Relaxed structures from a DFT study of CH3F adsorbed on Mo(321)

They can include metastable forms and reference structures, such as a clean host or a free molecule. Learned potentials proposed many of the starting structures, and made any amorphous part.

A slab (CFH3Mo66), relaxed in rev-vdW-DF2 with the first 30 atoms held:
71
Lattice="9.9571 0 0 -1.9914 11.1768 0 0 0 25" pbc="T T F"
Mo 0 0 6
Mo 7.966 1.863 6
Mo 5.974 3.726 6
Mo 3.983 5.588 6
Mo 1.991 7.451 6
Mo 0 9.314 6
Mo 2.987 0.532 6.841
Mo 0.996 2.395 6.841
Mo 8.961 4.258 6.841
Mo 6.97 6.121 6.841
Mo 4.978 7.983 6.841
Mo 2.987 9.846 6.841
Mo 5.974 1.065 7.683
Mo 3.983 2.927 7.683
Mo 1.991 4.79 7.683
Mo 0 6.653 7.683
Mo 7.966 8.516 7.683
Mo 5.974 10.379 7.683
Mo 8.961 1.597 8.525
Mo 6.97 3.46 8.525
Mo 4.978 5.322 8.525
Mo 2.987 7.185 8.525
Mo 0.996 9.048 8.525
Mo -0.996 10.911 8.525
Mo 3.983 0.266 9.366
Mo 1.991 2.129 9.366
Mo 0 3.992 9.366
Mo 7.966 5.854 9.366
Mo 5.974 7.717 9.366
Mo 3.983 9.58 9.366
Mo 6.992 0.789 10.215
Mo 5.001 2.654 10.218
Mo 3.01 4.515 10.215
Mo 1.017 6.377 10.217
Mo -0.976 8.237 10.217
Mo 6.993 10.102 10.218
Mo 0.038 1.303 11.067
Mo 8.004 3.167 11.069
Mo 6.017 5.032 11.071
Mo 4.024 6.891 11.07
Mo 2.03 8.751 11.068
Mo 0.037 10.613 11.07
Mo 3.023 1.842 11.903
Mo 1.037 3.702 11.902
Mo -0.962 5.568 11.908
Mo 7.011 7.428 11.905
Mo 5.011 9.295 11.902
Mo 3.024 11.156 11.906
Mo 7.994 0.52 12.773
Mo 6.003 2.379 12.771
Mo 4.018 4.244 12.774
Mo 2.021 6.1 12.775
Mo 0.016 7.957 12.788
Mo 7.986 9.828 12.769
Mo 0.966 1.083 13.482
Mo 8.934 2.941 13.481
Mo 6.953 4.832 13.492
Mo 4.959 6.674 13.479
Mo 2.947 8.535 13.48
Mo 0.964 10.398 13.479
Mo 3.96 1.571 14.22
Mo 1.977 3.426 14.225
Mo -0.007 5.279 14.222
Mo 5.922 9.041 14.195
Mo 3.952 10.889 14.224
Mo 8.01 7.134 14.276
H -1.026 9.816 16.368
F 8.191 7.905 16.496
H 0.186 8.511 16.674
C -0.809 8.896 16.925
H -0.958 9.009 18.004

A slab (CFH3Mo66), relaxed in rev-vdW-DF2 with the first 30 atoms held:
71
Lattice="9.9571 0 0 -1.9914 11.1768 0 0 0 25" pbc="T T F"
Mo 0 0 6
Mo 7.966 1.863 6
Mo 5.974 3.726 6
Mo 3.983 5.588 6
Mo 1.991 7.451 6
Mo 0 9.314 6
Mo 2.987 0.532 6.841
Mo 0.996 2.395 6.841
Mo 8.961 4.258 6.841
Mo 6.97 6.121 6.841
Mo 4.978 7.983 6.841
Mo 2.987 9.846 6.841
Mo 5.974 1.065 7.683
Mo 3.983 2.927 7.683
Mo 1.991 4.79 7.683
Mo 0 6.653 7.683
Mo 7.966 8.516 7.683
Mo 5.974 10.379 7.683
Mo 8.961 1.597 8.525
Mo 6.97 3.46 8.525
Mo 4.978 5.322 8.525
Mo 2.987 7.185 8.525
Mo 0.996 9.048 8.525
Mo -0.996 10.911 8.525
Mo 3.983 0.266 9.366
Mo 1.991 2.129 9.366
Mo 0 3.992 9.366
Mo 7.966 5.854 9.366
Mo 5.974 7.717 9.366
Mo 3.983 9.58 9.366
Mo 6.993 0.788 10.218
Mo 5.001 2.652 10.215
Mo 3.009 4.517 10.218
Mo 1.019 6.378 10.215
Mo -0.975 8.24 10.217
Mo 6.99 10.1 10.217
Mo 0.037 1.299 11.07
Mo 8.004 3.166 11.067
Mo 6.013 5.03 11.069
Mo 4.026 6.895 11.071
Mo 2.033 8.754 11.07
Mo 0.039 10.614 11.068
Mo 3.025 1.842 11.906
Mo 1.032 3.705 11.904
Mo -0.954 5.565 11.902
Mo 7.004 7.431 11.907
Mo 5.02 9.291 11.905
Mo 3.019 11.158 11.902
Mo 7.986 0.514 12.768
Mo 6.003 2.383 12.773
Mo 4.011 4.242 12.771
Mo 2.027 6.107 12.774
Mo 0.03 7.962 12.775
Mo 7.982 9.82 12.788
Mo 0.964 1.085 13.479
Mo 8.932 2.946 13.483
Mo 6.943 4.804 13.481
Mo 4.962 6.694 13.492
Mo 2.967 8.537 13.479
Mo 0.956 10.398 13.48
Mo 3.952 1.576 14.224
Mo 1.968 3.434 14.22
Mo -0.015 5.289 14.225
Mo 7.958 7.142 14.222
Mo 3.931 10.904 14.196
Mo 6.019 8.997 14.276
H 9.034 0.466 16.346
F 6.186 9.783 16.491
H -1.792 10.275 16.719
C 7.188 10.725 16.929
H 7.012 10.872 18

A slab (CFH3Mo66), relaxed in rev-vdW-DF2 with the first 30 atoms held:
71
Lattice="9.9571 0 0 -1.9914 11.1768 0 0 0 25" pbc="T T F"
Mo 0 0 6
Mo 7.966 1.863 6
Mo 5.974 3.726 6
Mo 3.983 5.588 6
Mo 1.991 7.451 6
Mo 0 9.314 6
Mo 2.987 0.532 6.841
Mo 0.996 2.395 6.841
Mo 8.961 4.258 6.841
Mo 6.97 6.121 6.841
Mo 4.978 7.983 6.841
Mo 2.987 9.846 6.841
Mo 5.974 1.065 7.683
Mo 3.983 2.927 7.683
Mo 1.991 4.79 7.683
Mo 0 6.653 7.683
Mo 7.966 8.516 7.683
Mo 5.974 10.379 7.683
Mo 8.961 1.597 8.525
Mo 6.97 3.46 8.525
Mo 4.978 5.322 8.525
Mo 2.987 7.185 8.525
Mo 0.996 9.048 8.525
Mo -0.996 10.911 8.525
Mo 3.983 0.266 9.366
Mo 1.991 2.129 9.366
Mo 0 3.992 9.366
Mo 7.966 5.854 9.366
Mo 5.974 7.717 9.366
Mo 3.983 9.58 9.366
Mo 6.993 0.788 10.218
Mo 5.001 2.652 10.215
Mo 3.009 4.517 10.218
Mo 1.019 6.378 10.215
Mo -0.975 8.24 10.217
Mo 6.99 10.1 10.217
Mo 0.037 1.299 11.07
Mo 8.004 3.166 11.067
Mo 6.013 5.03 11.069
Mo 4.026 6.895 11.071
Mo 2.033 8.754 11.07
Mo 0.038 10.614 11.068
Mo 3.025 1.842 11.906
Mo 1.032 3.705 11.903
Mo -0.955 5.565 11.902
Mo 7.004 7.431 11.908
Mo 5.02 9.291 11.905
Mo 3.019 11.158 11.902
Mo 7.986 0.514 12.768
Mo 6.003 2.383 12.773
Mo 4.011 4.242 12.771
Mo 2.027 6.107 12.774
Mo 0.03 7.962 12.775
Mo 7.982 9.82 12.788
Mo 0.964 1.085 13.479
Mo 8.932 2.946 13.482
Mo 6.943 4.804 13.481
Mo 4.962 6.694 13.492
Mo 2.967 8.537 13.479
Mo 0.956 10.398 13.48
Mo 3.952 1.576 14.224
Mo 1.968 3.434 14.22
Mo -0.015 5.289 14.225
Mo 7.958 7.142 14.222
Mo 3.931 10.904 14.195
Mo 6.019 8.997 14.277
H 8.948 0.497 16.339
F 6.192 9.775 16.494
H -1.811 10.364 16.713
C 7.149 10.766 16.925
H 6.97 10.908 17.997

A slab (CFH3Mo66), relaxed in rev-vdW-DF2 with the first 30 atoms held:
71
Lattice="9.9571 0 0 -1.9914 11.1768 0 0 0 25" pbc="T T F"
Mo 0 0 6
Mo 7.966 1.863 6
Mo 5.974 3.726 6
Mo 3.983 5.588 6
Mo 1.991 7.451 6
Mo 0 9.314 6
Mo 2.987 0.532 6.841
Mo 0.996 2.395 6.841
Mo 8.961 4.258 6.841
Mo 6.97 6.121 6.841
Mo 4.978 7.983 6.841
Mo 2.987 9.846 6.841
Mo 5.974 1.065 7.683
Mo 3.983 2.927 7.683
Mo 1.991 4.79 7.683
Mo 0 6.653 7.683
Mo 7.966 8.516 7.683
Mo 5.974 10.379 7.683
Mo 8.961 1.597 8.525
Mo 6.97 3.46 8.525
Mo 4.978 5.322 8.525
Mo 2.987 7.185 8.525
Mo 0.996 9.048 8.525
Mo -0.996 10.911 8.525
Mo 3.983 0.266 9.366
Mo 1.991 2.129 9.366
Mo 0 3.992 9.366
Mo 7.966 5.854 9.366
Mo 5.974 7.717 9.366
Mo 3.983 9.58 9.366
Mo 6.992 0.791 10.218
Mo 5.002 2.652 10.215
Mo 3.008 4.514 10.217
Mo 1.015 6.374 10.217
Mo -0.973 8.239 10.218
Mo 6.992 10.104 10.215
Mo 0.039 1.304 11.069
Mo 8.009 3.169 11.071
Mo 6.016 5.029 11.07
Mo 4.021 6.889 11.068
Mo 2.029 8.75 11.07
Mo 0.038 10.617 11.067
Mo 3.028 1.839 11.902
Mo 1.03 3.705 11.908
Mo -0.954 5.566 11.905
Mo 7.002 7.433 11.902
Mo 5.016 9.293 11.906
Mo 3.023 11.156 11.903
Mo 7.994 0.516 12.771
Mo 6.01 2.381 12.774
Mo 4.013 4.237 12.775
Mo 2.008 6.094 12.789
Mo 0.021 7.965 12.768
Mo 7.994 9.834 12.773
Mo 0.969 1.078 13.481
Mo 8.945 2.969 13.492
Mo 6.95 4.811 13.479
Mo 4.939 6.672 13.48
Mo 2.955 8.536 13.479
Mo 0.966 10.397 13.483
Mo 3.968 1.563 14.225
Mo 1.984 3.417 14.222
Mo 7.913 7.178 14.195
Mo 5.943 9.027 14.224
Mo 3.96 10.885 14.22
Mo 0.045 5.272 14.277
H 1.002 7.939 16.353
F 0.212 6.049 16.494
H 2.175 6.609 16.709
C 1.184 7.023 16.93
H 1.013 7.158 18.003

A slab (CFH3Mo66), relaxed in rev-vdW-DF2 with the first 30 atoms held:
71
Lattice="9.9571 0 0 -1.9914 11.1768 0 0 0 25" pbc="T T F"
Mo 0 0 6
Mo 7.966 1.863 6
Mo 5.974 3.726 6
Mo 3.983 5.588 6
Mo 1.991 7.451 6
Mo 0 9.314 6
Mo 2.987 0.532 6.841
Mo 0.996 2.395 6.841
Mo 8.961 4.258 6.841
Mo 6.97 6.121 6.841
Mo 4.978 7.983 6.841
Mo 2.987 9.846 6.841
Mo 5.974 1.065 7.683
Mo 3.983 2.927 7.683
Mo 1.991 4.79 7.683
Mo 0 6.653 7.683
Mo 7.966 8.516 7.683
Mo 5.974 10.379 7.683
Mo 8.961 1.597 8.525
Mo 6.97 3.46 8.525
Mo 4.978 5.322 8.525
Mo 2.987 7.185 8.525
Mo 0.996 9.048 8.525
Mo -0.996 10.911 8.525
Mo 3.983 0.266 9.366
Mo 1.991 2.129 9.366
Mo 0 3.992 9.366
Mo 7.966 5.854 9.366
Mo 5.974 7.717 9.366
Mo 3.983 9.58 9.366
Mo 6.993 0.788 10.218
Mo 5.001 2.652 10.215
Mo 3.009 4.517 10.218
Mo 1.019 6.378 10.215
Mo -0.975 8.24 10.217
Mo 6.99 10.1 10.217
Mo 0.037 1.299 11.07
Mo 8.004 3.166 11.067
Mo 6.013 5.03 11.069
Mo 4.026 6.895 11.071
Mo 2.033 8.754 11.07
Mo 0.039 10.614 11.068
Mo 3.025 1.841 11.906
Mo 1.032 3.705 11.904
Mo -0.955 5.565 11.902
Mo 7.004 7.431 11.908
Mo 5.02 9.291 11.906
Mo 3.019 11.158 11.902
Mo 7.986 0.514 12.768
Mo 6.003 2.383 12.773
Mo 4.011 4.242 12.771
Mo 2.027 6.107 12.774
Mo 0.03 7.962 12.775
Mo 7.982 9.82 12.789
Mo 0.964 1.085 13.479
Mo 8.932 2.946 13.483
Mo 6.943 4.804 13.481
Mo 4.962 6.694 13.492
Mo 2.967 8.537 13.479
Mo 0.956 10.398 13.48
Mo 3.952 1.576 14.224
Mo 1.968 3.434 14.22
Mo -0.015 5.288 14.225
Mo 7.958 7.143 14.222
Mo 3.931 10.904 14.195
Mo 6.019 8.997 14.277
H 8.989 0.479 16.344
F 6.182 9.778 16.493
H -1.808 10.315 16.725
C 7.162 10.744 16.931
H 6.98 10.891 18.001
